Relaxed structures from a DFT study of these cases:
- an In vacancy with added 2 H near the interface of amorphous Al2O3 on amorphous In3GaZn2O8
- an In vacancy near the interface of amorphous Al2O3 on amorphous In3GaZn2O8

They can include metastable forms and reference structures, such as a clean host or a free molecule. Learned potentials proposed many of the starting structures, and made any amorphous part.

A periodic cell (Al52Ga10H2In29O158Zn20, charge +1, net moment 2 μB), relaxed in r2SCAN:
271
Lattice="11 0 0 0 11 0 0 0 26.1985" pbc="T T T"
O 7.542 9.479 0.238
O 0.32 10.058 0.207
In 8.236 3.52 0.414
In 2.566 3.782 0.641
O 5.546 7.162 0.611
Zn 6.936 0.24 0.814
Zn 3.586 0.359 0.773
O 9.207 5.192 1.024
Ga 5.739 5.28 1.052
In 3.474 7.471 1.114
In 9.395 9.104 1.072
O 5.983 3.209 1.155
O 1.319 7.733 1.159
O 3.863 5.24 1.428
In 0.08 6.038 1.415
Zn 0.068 2.468 1.606
O 9.208 2.247 1.713
O 3.277 9.69 1.734
O 3.307 2.068 1.897
Zn 1.345 9.7 1.951
O 1.051 4.017 2.268
O 5.85 0.125 2.435
O 9.435 7.504 2.418
O 0.882 0.821 2.52
O 8.849 10.539 2.546
Zn 8.451 5.743 2.734
In 5.338 2.143 2.8
O 6.512 5.644 2.779
O 3.942 7.3 3.179
Ga 10.343 0.132 3.429
Ga 2.345 1.571 3.442
Zn 4.159 5.226 3.428
Zn 8.908 2.755 3.535
O 0.576 6.545 3.619
O 0.234 9.468 3.612
In 4.29 9.491 3.57
O 7.191 2.007 3.906
O 9.463 4.529 4.028
Ga 10.192 7.758 4.123
In 7.279 10.714 4.114
O 4.727 3.548 4.228
O 3.545 0.409 4.266
In 0.676 4.483 4.317
Zn 2.313 7.166 4.294
O 6.146 8.95 4.25
O 10.082 1.494 4.592
In 6.419 6.91 4.598
O 2.68 5.335 4.83
O 1.812 2.62 4.868
O 8.544 7.133 5.029
O 2.924 8.777 5.234
Zn 1.157 9.542 5.361
In 6.371 2.899 5.614
O 8.79 10.148 5.597
O 6.87 5.002 5.748
O 6.349 0.564 5.92
O 10.851 8.128 5.902
Zn 4.322 0.576 6.015
In 8.993 5.02 6.072
In 3.213 3.929 6.171
O 0.148 4.886 6.319
O 5.158 6.932 6.306
In 9.235 1.002 6.445
Zn 1.22 1.65 6.467
O 4.568 2.425 6.65
O 8.218 2.946 6.753
O 0.938 10.758 6.82
In 8.882 8.407 6.865
Zn 0.431 6.609 7.084
In 3.854 8.268 7.123
O 10.64 2.223 7.372
Zn 5.86 5.486 7.363
O 4.34 10.352 7.565
O 2.137 2.847 7.715
O 9.387 6.447 7.665
O 1.78 7.819 7.889
In 6.493 10.802 7.878
O 7.162 8.81 8.019
O 4.216 4.731 8.169
Ga 0.902 9.505 8.178
O 8.425 0.582 8.351
In 4.059 2.619 8.726
O 10.173 9.168 8.821
O 5.97 1.633 8.934
In 7.809 2.747 8.86
O 6.875 4.809 8.951
In 0.408 3.092 9.109
O 4.333 8.124 9.222
Zn 8.69 5.609 9.262
O 9.473 3.854 9.717
O 1.855 9.798 9.72
In 4.005 10.231 9.746
In 6.495 8.17 9.884
O 3.272 1.189 10.022
Zn 2.374 7.681 9.954
In 9.289 0.025 10.165
O 10.86 1.35 10.243
In 5.041 5.191 10.193
O 1.877 3.733 10.386
O 8.572 7.198 10.409
Ga 10.218 8.036 10.357
O 6.052 10.152 10.52
Zn 1.497 0.477 10.637
O 0.63 6.925 10.652
O 4.731 3.236 10.78
O 7.99 1.642 10.861
Zn 6.003 1.559 10.956
O 3.275 6.143 11.015
O 6.083 6.65 11.242
Ga 3.049 2.713 11.546
O 9.956 9.519 11.542
H 3.683 6.783 11.629
In 1.42 5.263 11.824
In 9.239 2.938 11.858
O 3.033 8.474 11.914
O 3.565 9.915 11.916
Zn 7.888 6.329 12.082
O 2.053 1.299 12.309
O 10.822 4.035 12.46
H 5.593 7.651 12.459
O 7.931 4.492 12.591
O 5.29 1.139 12.692
Zn 5.503 10.209 12.669
O 2.853 4.021 12.85
O 5.521 8.323 13.178
O 10.006 1.385 13.281
Ga 9.847 8.973 13.307
O 8.521 7.673 13.402
In 2.254 9.503 13.544
Ga 0.817 1.459 13.604
O 0.533 8.316 13.786
O 0.965 5.641 14.104
Ga 5.887 1.964 14.188
Al 10.959 4.222 14.192
O 5.655 3.821 14.26
Al 7.481 4.177 14.268
Zn 3.824 4.367 14.36
O 7.69 2.38 14.463
In 7.008 8.426 14.629
O 6.389 10.425 14.633
O 1.283 10.957 14.594
O 0.903 2.861 14.771
O 9.415 9.923 14.844
O 9.417 4.482 15.035
Al 0.663 7.062 15.018
In 9.127 1.049 15.204
O 7.232 5.698 15.334
O 3.016 9.206 15.503
O 3.994 5.82 15.79
O 5.235 1.516 15.924
O 10.118 7.223 15.876
Al 8.91 5.923 15.977
O 5.541 7.658 16.05
Al 3.626 7.626 16.136
O 1.901 6.908 16.24
Al 6.15 0.013 16.265
O 3.01 3.523 16.268
Al 9.715 8.953 16.322
Al 1.841 10.46 16.251
Al 5.726 5.824 16.376
Al 1.2 2.606 16.535
O 8.025 8.455 16.628
O 10.362 2.031 16.715
Al 2.312 5.166 16.662
O 7.818 0.361 16.799
O 2.065 1.101 16.846
Al 4.526 2.824 16.937
O 0.289 9.658 16.911
O 0.621 4.316 17.009
O 5.686 4.174 17.204
Al 9.724 3.548 17.396
O 5.453 9.826 17.391
O 8.841 5.129 17.546
Al 6.518 8.255 17.534
O 7.987 2.86 17.841
O 6.586 6.38 17.98
O 3.808 7.759 17.954
Al 7.21 4.438 18.131
O 2.589 10.194 18.115
Al 7.883 1.197 18.351
O 4.19 2.012 18.446
O 2.519 5.306 18.42
Al 4.099 9.419 18.436
Al 2.523 1.11 18.686
O 1.409 2.571 18.732
Al 0.801 9.602 18.652
Al 2.649 6.937 19.014
Al 1.077 4.37 19.072
O 6.444 0.576 19.183
O 10.182 3.486 19.174
O 1.291 8.002 19.183
O 6.783 8.539 19.275
O 10.112 9.096 19.255
O 9.312 0.867 19.358
O 0.01 5.758 19.434
O 0.811 0.206 19.503
Al 10.868 1.836 19.499
Al 7.173 6.795 19.713
O 7.463 4.741 19.881
Al 10.621 7.441 19.916
Al 5.051 1.541 19.971
Al 9.402 5.036 19.951
O 8.888 6.809 20.032
O 4.504 9.359 20.185
Al 6.351 9.994 20.338
Al 9.434 10.343 20.268
O 3.327 0.851 20.371
O 3.394 6.777 20.586
O 1.811 4.307 20.882
O 5.89 6.392 20.886
O 5.881 2.835 20.966
O 7.942 10.222 21.1
O 0.432 1.898 21.229
Al 6.095 4.635 21.333
Al 0.937 0.188 21.442
O 5.529 0.374 21.404
Al 4.799 7.757 21.352
O 2.047 9.819 21.534
Al 3.761 10.483 21.512
O 9.806 4.638 21.628
O 0.113 7.431 21.626
Al 2.903 5.484 21.668
O 10.398 10.4 21.716
O 6.145 8.791 21.989
Al 1.334 3.092 22.077
O 4.326 4.567 22.213
Al 6.479 1.682 22.313
Al 1.663 8.157 22.399
Al 0.069 5.759 22.529
O 3.583 8.294 22.601
O 8.14 2.29 22.69
Al 7.526 9.581 22.694
O 7.147 4.854 22.828
O 1.845 6.302 22.814
O 2.727 2.406 22.993
Al 8.782 4.093 22.974
O 0.603 4.042 23.321
O 3.94 10.918 23.311
O 0.977 0.417 23.412
Al 10.432 10.017 23.427
Al 4.106 3.389 23.517
O 8.96 8.909 23.484
O 6.99 0.09 23.579
O 5.553 2.384 23.691
O 9.777 5.882 23.77
Al 2.602 0.859 23.883
O 0.713 8.809 23.862
O 4.971 6.452 24.038
Al 6.511 5.766 24.23
Al 4.103 7.913 24.227
Al 8.519 1.518 24.271
Al 9.211 7.379 24.425
Al 5.373 10.811 24.367
O 9.803 0.328 24.569
O 9.307 3.358 24.6
O 7.511 7.121 24.836
O 5.342 9.104 24.828
Al 0.038 3.851 24.959
O 3.976 3.396 25.295
Al 0.489 0.605 25.382
O 2.777 8.037 25.355
O 2.306 0.608 25.558
Al 5.66 2.598 25.597
O 6.553 4.606 25.566
Al 0.984 8.4 25.626
O 7.433 1.789 25.663
O 5.156 0.777 25.842
O 0.427 2.334 25.848
O 10.234 7.748 25.807
Al 6.514 8.218 25.829
O 0.983 4.96 25.958

A periodic cell (Al52Ga10H2In29O158Zn20, net moment 1 μB), relaxed in r2SCAN:
271
Lattice="11 0 0 0 11 0 0 0 26.1985" pbc="T T T"
O 7.531 9.479 0.241
O 0.323 10.068 0.205
In 8.235 3.527 0.395
In 2.549 3.766 0.649
O 5.54 7.165 0.622
Zn 6.931 0.238 0.832
Zn 3.577 0.358 0.775
O 9.196 5.201 1.029
Ga 5.725 5.278 1.06
In 3.464 7.474 1.111
In 9.385 9.117 1.084
O 5.961 3.199 1.157
O 1.309 7.733 1.155
O 3.846 5.235 1.424
In 0.072 6.033 1.423
Zn 0.046 2.435 1.627
O 9.176 2.262 1.718
O 3.261 9.696 1.75
O 3.279 2.054 1.916
Zn 1.324 9.723 1.96
O 1.02 4.005 2.274
O 5.845 0.131 2.447
O 9.432 7.509 2.418
O 0.859 0.811 2.569
O 8.835 10.542 2.565
Zn 8.432 5.756 2.737
In 5.321 2.139 2.812
O 6.497 5.653 2.784
O 3.923 7.291 3.175
Zn 4.13 5.219 3.43
Ga 10.307 0.117 3.505
Ga 2.331 1.564 3.485
Zn 8.862 2.764 3.538
O 0.559 6.534 3.623
O 0.229 9.464 3.627
In 4.266 9.487 3.592
O 7.155 2.001 3.955
O 9.42 4.539 4.04
Ga 10.182 7.757 4.129
O 4.713 3.554 4.215
O 6.134 8.954 4.242
In 7.25 10.731 4.172
O 3.565 0.421 4.296
In 0.637 4.463 4.331
Zn 2.3 7.15 4.305
O 10.041 1.536 4.599
In 6.387 6.918 4.622
O 2.652 5.317 4.829
O 1.77 2.611 4.895
O 8.521 7.158 5.024
O 2.923 8.754 5.231
Zn 1.156 9.527 5.381
In 6.324 2.929 5.644
O 8.847 10.203 5.566
O 6.826 5.05 5.757
O 10.832 8.138 5.899
O 6.346 0.534 6.016
Zn 4.319 0.554 6.083
In 8.954 5.052 6.089
In 3.143 3.939 6.211
O 0.112 4.891 6.323
O 5.086 6.949 6.295
In 9.171 1.083 6.471
Zn 1.191 1.627 6.537
O 4.534 2.446 6.644
O 8.149 3 6.757
In 8.861 8.459 6.855
O 1.182 10.698 6.865
Zn 0.398 6.621 7.091
In 3.834 8.299 7.159
Zn 5.815 5.552 7.401
O 10.623 2.017 7.532
O 4.293 10.341 7.642
O 2.14 2.884 7.743
O 9.401 6.502 7.659
O 1.753 7.82 7.915
O 7.125 8.75 7.969
In 6.427 10.779 8.04
O 4.156 4.789 8.169
Ga 0.921 9.525 8.23
O 8.361 0.585 8.372
In 4.037 2.621 8.731
O 6.992 4.894 8.819
O 10.153 9.258 8.805
In 7.845 2.786 8.864
O 5.977 1.765 8.953
In 0.415 3.088 9.089
Zn 8.764 5.675 9.282
O 4.287 8.034 9.256
O 9.495 3.903 9.722
In 6.447 8.108 9.882
O 1.784 9.715 9.867
In 3.95 10.154 9.922
O 3.244 1.144 9.977
Zn 2.232 7.658 9.971
In 9.305 0.106 10.148
In 4.336 5.363 10.233
O 6.084 10.171 10.218
Ga 10.121 8.131 10.344
O 10.858 1.427 10.391
O 1.864 3.866 10.376
O 8.488 7.283 10.402
O 0.436 6.929 10.588
Zn 1.499 0.498 10.673
O 4.607 3.338 10.748
O 6.195 6.169 10.684
Zn 5.975 1.75 10.941
O 7.987 1.706 10.857
O 3.034 6.52 11.31
O 9.884 9.586 11.537
Ga 2.975 2.806 11.561
In 9.289 2.94 11.85
In 1.345 5.377 11.876
Zn 7.849 6.346 12.048
O 3.744 9.788 12.01
O 2.088 1.371 12.31
O 10.861 4.006 12.478
O 6.123 8.233 12.533
O 8.007 4.535 12.621
H 5.215 7.89 12.602
O 5.432 1.21 12.671
Zn 5.479 10.269 12.722
O 2.88 4.129 12.847
H 3.436 6.912 13.22
O 10.032 1.389 13.294
Ga 9.932 8.985 13.297
O 8.67 7.606 13.409
In 2.49 9.421 13.538
Ga 0.85 1.422 13.614
O 0.634 8.342 13.709
O 3.53 7.559 13.938
O 0.909 5.653 14.073
Ga 5.928 2.061 14.173
Al 10.976 4.199 14.211
O 5.71 3.896 14.258
Al 7.562 4.206 14.289
Zn 3.863 4.426 14.352
O 7.731 2.408 14.479
In 7.062 8.314 14.524
O 1.333 10.899 14.517
O 6.31 10.26 14.57
O 0.933 2.843 14.774
O 9.435 9.921 14.824
Al 0.727 7.095 14.971
O 9.457 4.458 15.109
In 9.172 1.056 15.201
O 7.294 5.709 15.346
O 3.061 9.318 15.646
Al 3.637 7.593 15.844
O 5.255 1.497 15.86
O 4.032 5.728 15.871
O 10.187 7.241 15.86
O 5.593 7.623 15.929
Al 8.964 5.957 16.004
O 1.928 6.871 16.209
Al 1.826 10.469 16.202
Al 6.136 10.961 16.176
O 3.014 3.482 16.284
Al 9.735 8.95 16.301
Al 5.752 5.796 16.377
Al 1.239 2.6 16.538
O 8.055 8.406 16.588
O 7.797 0.345 16.726
O 10.392 2.015 16.716
Al 2.368 5.158 16.67
O 2.069 1.08 16.841
Al 4.546 2.794 16.915
O 0.288 9.682 16.904
O 0.639 4.302 17.015
O 5.73 4.126 17.192
O 5.489 9.806 17.347
Al 9.764 3.559 17.355
Al 6.52 8.236 17.47
O 8.869 5.141 17.57
O 8.027 2.846 17.796
O 3.855 7.722 17.85
O 6.587 6.369 17.953
Al 7.241 4.409 18.117
O 2.594 10.212 18.193
Al 7.889 1.178 18.29
Al 4.094 9.377 18.332
O 4.21 1.973 18.418
O 2.536 5.284 18.427
Al 0.829 9.597 18.639
Al 2.537 1.085 18.679
O 1.424 2.551 18.732
Al 2.695 6.944 18.931
Al 1.088 4.358 19.057
O 1.31 7.98 19.143
O 6.459 0.577 19.155
O 10.192 3.476 19.157
O 6.8 8.531 19.224
O 10.133 9.082 19.243
O 9.308 0.851 19.317
O 0.022 5.743 19.433
O 0.786 0.193 19.516
Al 10.868 1.827 19.478
Al 7.182 6.798 19.677
Al 5.061 1.534 19.95
O 7.466 4.724 19.866
Al 9.411 5.027 19.925
Al 10.64 7.43 19.889
O 8.896 6.801 20.01
O 4.513 9.36 20.128
Al 9.449 10.337 20.241
Al 6.358 9.989 20.278
O 3.326 0.88 20.383
O 3.401 6.781 20.538
O 1.815 4.296 20.873
O 5.901 6.395 20.86
O 5.875 2.836 20.955
O 7.947 10.205 21.063
O 0.423 1.897 21.225
Al 6.099 4.64 21.313
Al 4.795 7.768 21.293
Al 0.934 0.186 21.425
O 5.541 0.368 21.377
O 2.054 9.821 21.532
Al 3.771 10.487 21.472
O 9.798 4.638 21.617
Al 2.906 5.492 21.625
O 0.115 7.436 21.607
O 10.391 10.402 21.71
O 6.138 8.789 21.962
Al 1.333 3.089 22.068
O 4.326 4.578 22.201
Al 6.466 1.686 22.297
Al 1.665 8.153 22.38
Al 0.066 5.76 22.51
O 3.589 8.266 22.579
O 8.13 2.286 22.684
Al 7.521 9.578 22.655
O 7.143 4.852 22.824
O 1.846 6.296 22.785
O 2.724 2.409 22.994
Al 8.777 4.082 22.959
O 0.597 4.037 23.315
O 3.947 10.912 23.289
O 0.975 0.414 23.415
Al 10.425 10.01 23.415
Al 4.1 3.401 23.511
O 8.947 8.909 23.469
O 6.992 0.086 23.567
O 5.546 2.386 23.685
O 9.786 5.896 23.762
Al 2.608 0.852 23.866
O 0.708 8.802 23.854
O 4.958 6.427 24.082
Al 6.508 5.758 24.233
Al 4.097 7.898 24.211
Al 8.493 1.492 24.259
Al 9.206 7.386 24.417
Al 5.372 10.799 24.356
O 9.796 0.323 24.561
O 9.301 3.362 24.593
O 7.508 7.117 24.835
O 5.339 9.092 24.815
Al 0.035 3.844 24.954
O 3.968 3.391 25.296
O 2.774 8.044 25.349
Al 0.491 0.606 25.362
O 2.311 0.614 25.546
Al 5.647 2.586 25.598
O 6.554 4.606 25.578
Al 0.976 8.406 25.623
O 7.423 1.785 25.66
O 5.15 0.763 25.835
O 10.219 7.77 25.805
Al 6.507 8.212 25.827
O 0.415 2.329 25.858
O 0.975 4.952 25.962

A periodic cell (Al52Ga10H2In29O158Zn20, charge -1), relaxed in r2SCAN:
271
Lattice="11 0 0 0 11 0 0 0 26.1985" pbc="T T T"
O 7.544 9.483 0.233
O 0.336 10.072 0.206
In 8.238 3.533 0.403
In 2.56 3.764 0.641
O 5.544 7.177 0.617
Zn 6.944 0.241 0.827
Zn 3.592 0.353 0.776
O 9.218 5.2 1.024
O 5.973 3.2 1.141
Ga 5.734 5.286 1.05
In 3.468 7.473 1.11
In 9.387 9.1 1.095
O 1.308 7.732 1.154
O 3.854 5.236 1.411
In 0.09 6.027 1.44
Zn 0.047 2.451 1.627
O 9.18 2.264 1.726
O 3.264 9.688 1.746
O 3.28 2.054 1.903
Zn 1.329 9.713 1.969
O 1.031 4.018 2.27
O 5.846 0.13 2.425
O 9.431 7.502 2.438
O 0.86 0.82 2.556
O 8.84 10.529 2.57
Zn 8.453 5.733 2.743
In 5.335 2.134 2.796
O 6.519 5.652 2.758
O 3.909 7.275 3.172
Zn 4.125 5.204 3.426
Ga 10.325 0.112 3.484
Ga 2.336 1.572 3.481
Zn 8.859 2.734 3.562
O 0.55 6.535 3.641
O 0.234 9.46 3.639
In 4.256 9.471 3.601
O 7.152 1.973 3.958
O 9.431 4.513 4.037
O 4.721 3.543 4.18
Ga 10.157 7.75 4.168
O 6.141 8.93 4.184
In 7.247 10.713 4.186
O 3.544 0.402 4.278
In 0.641 4.457 4.337
Zn 2.294 7.145 4.319
O 10.017 1.482 4.615
In 6.408 6.901 4.602
O 2.66 5.312 4.834
O 1.755 2.609 4.887
O 8.513 7.138 5.053
O 2.928 8.738 5.243
Zn 1.152 9.498 5.405
O 8.776 10.143 5.64
In 6.298 2.891 5.653
O 6.824 5.011 5.71
O 10.799 8.134 5.929
O 6.304 0.502 6.002
Zn 4.28 0.547 6.074
In 8.942 4.998 6.098
In 3.12 3.98 6.269
O 0.107 4.883 6.319
O 5.168 6.992 6.31
In 9.167 1.032 6.502
Zn 1.19 1.624 6.539
O 4.479 2.437 6.608
O 8.137 2.956 6.74
O 1.136 10.69 6.872
In 8.81 8.42 6.968
Zn 0.359 6.608 7.096
In 3.872 8.293 7.184
Zn 5.856 5.527 7.364
O 10.613 2.024 7.512
O 4.258 10.343 7.615
O 9.346 6.43 7.685
O 2.111 2.891 7.752
O 1.752 7.793 7.882
In 6.401 10.748 8.037
O 4.181 4.781 8.149
O 7.168 8.755 8.248
Ga 0.912 9.498 8.235
O 8.354 0.549 8.394
In 4.011 2.616 8.725
O 10.162 9.155 8.819
O 5.955 1.77 8.863
In 7.803 2.77 8.863
O 6.859 4.81 8.915
In 0.365 3.044 9.113
Zn 8.611 5.638 9.313
O 4.25 8.1 9.293
O 9.443 3.868 9.729
Zn 2.352 7.557 9.851
O 1.742 9.715 9.869
In 3.876 10.162 9.921
O 3.191 1.16 9.981
In 9.26 0.03 10.184
In 5.001 5.221 10.157
O 5.967 10.397 10.188
In 6.525 8.313 10.338
O 10.792 1.379 10.404
O 1.806 3.769 10.405
Ga 10.204 8.034 10.37
O 8.588 7.175 10.501
O 0.624 6.93 10.65
Zn 1.447 0.488 10.69
O 4.653 3.261 10.737
Zn 5.959 1.512 10.882
O 7.959 1.635 10.877
O 3.222 6.233 11.086
O 6.08 6.504 11.286
Ga 3.01 2.765 11.55
O 9.936 9.505 11.546
H 3.668 6.74 11.781
In 9.264 2.888 11.857
In 1.373 5.28 11.87
O 3.753 9.682 12.014
Zn 7.868 6.32 12.182
O 2.082 1.341 12.315
O 6.693 8.877 12.44
O 10.836 3.962 12.498
O 5.3 1.248 12.679
O 8.035 4.469 12.683
Zn 5.486 10.325 12.741
O 2.868 4.08 12.857
O 10.03 1.372 13.328
Ga 9.942 8.896 13.297
H 4.445 7.639 13.433
In 2.495 9.417 13.547
Ga 0.855 1.423 13.625
O 8.784 7.439 13.587
O 0.666 8.329 13.738
O 3.612 7.475 13.897
O 0.887 5.637 14.048
Ga 5.883 2.013 14.194
Al 10.968 4.176 14.226
Zn 3.933 4.608 14.234
O 5.691 3.866 14.262
Al 7.51 4.148 14.32
O 7.696 2.363 14.521
In 7.169 8.535 14.457
O 1.331 10.894 14.525
O 6.266 10.401 14.673
O 0.947 2.837 14.788
O 9.407 9.875 14.806
Al 0.732 7.063 14.972
In 9.174 1.044 15.226
O 9.516 4.408 15.249
O 7.309 5.627 15.389
O 3.072 9.324 15.64
Al 3.699 7.617 15.83
O 5.253 1.553 15.933
O 4.081 5.74 15.868
O 10.248 7.228 15.934
O 5.653 7.66 15.883
Al 8.963 5.991 16.006
O 1.991 6.873 16.148
Al 1.84 10.482 16.198
Al 6.137 0.038 16.276
O 3.007 3.498 16.328
Al 9.77 8.937 16.306
Al 5.788 5.829 16.38
Al 1.272 2.617 16.551
O 8.096 8.402 16.593
O 10.416 2.018 16.739
Al 2.41 5.171 16.657
O 7.832 0.348 16.779
O 2.09 1.085 16.847
Al 4.544 2.854 16.944
O 0.302 9.705 16.904
O 0.663 4.329 17.022
O 5.726 4.171 17.24
Al 9.786 3.62 17.264
Al 6.55 8.265 17.447
O 5.499 9.825 17.384
O 8.886 5.198 17.61
O 8.045 2.885 17.765
O 3.873 7.734 17.84
O 6.597 6.418 17.953
Al 7.262 4.438 18.112
O 2.612 10.224 18.205
Al 7.919 1.233 18.306
Al 4.104 9.382 18.344
O 4.212 2.01 18.443
O 2.55 5.313 18.419
Al 0.844 9.622 18.636
Al 2.552 1.106 18.679
O 1.444 2.572 18.726
Al 2.708 6.964 18.925
Al 1.087 4.383 19.018
O 10.211 3.511 19.118
O 1.325 8.004 19.134
O 6.475 0.624 19.153
O 6.824 8.567 19.219
O 10.149 9.111 19.246
O 9.319 0.894 19.342
Al 10.879 1.865 19.45
O 0.044 5.777 19.432
O 0.796 0.219 19.507
Al 7.196 6.834 19.669
O 7.472 4.745 19.864
Al 9.425 5.052 19.879
Al 10.65 7.456 19.883
Al 5.069 1.563 19.956
O 8.909 6.827 20.009
O 4.527 9.374 20.136
Al 9.463 10.367 20.24
Al 6.375 10.018 20.263
O 3.33 0.896 20.395
O 3.414 6.805 20.534
O 1.825 4.319 20.864
O 5.917 6.422 20.856
O 5.89 2.856 20.963
O 7.959 10.231 21.06
O 0.433 1.92 21.211
Al 6.122 4.663 21.298
Al 4.809 7.789 21.294
Al 0.948 0.211 21.406
O 5.553 0.386 21.372
O 2.062 9.838 21.529
Al 3.78 10.503 21.471
O 9.806 4.66 21.588
Al 2.916 5.509 21.612
O 0.124 7.463 21.602
O 10.406 10.427 21.708
O 6.15 8.806 21.971
Al 1.343 3.111 22.053
O 4.338 4.6 22.193
Al 6.484 1.7 22.296
Al 1.674 8.17 22.375
Al 0.072 5.777 22.483
O 3.598 8.281 22.581
Al 7.534 9.599 22.649
O 8.147 2.304 22.68
O 7.157 4.87 22.818
O 1.852 6.311 22.774
Al 8.798 4.111 22.945
O 2.732 2.432 22.99
O 0.596 4.05 23.305
O 3.955 10.93 23.285
O 0.986 0.432 23.413
Al 10.443 10.034 23.41
Al 4.114 3.419 23.5
O 8.963 8.931 23.462
O 6.998 0.1 23.56
O 5.559 2.403 23.68
O 9.787 5.913 23.738
Al 2.618 0.873 23.863
O 0.718 8.818 23.853
O 4.967 6.439 24.084
Al 6.52 5.772 24.227
Al 4.102 7.907 24.212
Al 8.522 1.526 24.258
Al 5.381 10.807 24.347
Al 9.215 7.404 24.403
O 9.811 0.342 24.56
O 9.312 3.379 24.588
O 7.516 7.134 24.825
O 5.34 9.104 24.816
Al 0.047 3.855 24.948
O 3.98 3.402 25.286
O 2.776 8.045 25.349
Al 0.506 0.614 25.367
O 2.325 0.627 25.544
Al 5.656 2.588 25.588
O 6.571 4.625 25.575
Al 0.979 8.412 25.622
O 7.438 1.795 25.652
O 5.159 0.771 25.825
O 10.221 7.778 25.798
Al 6.512 8.223 25.821
O 0.425 2.339 25.857
O 0.989 4.959 25.957
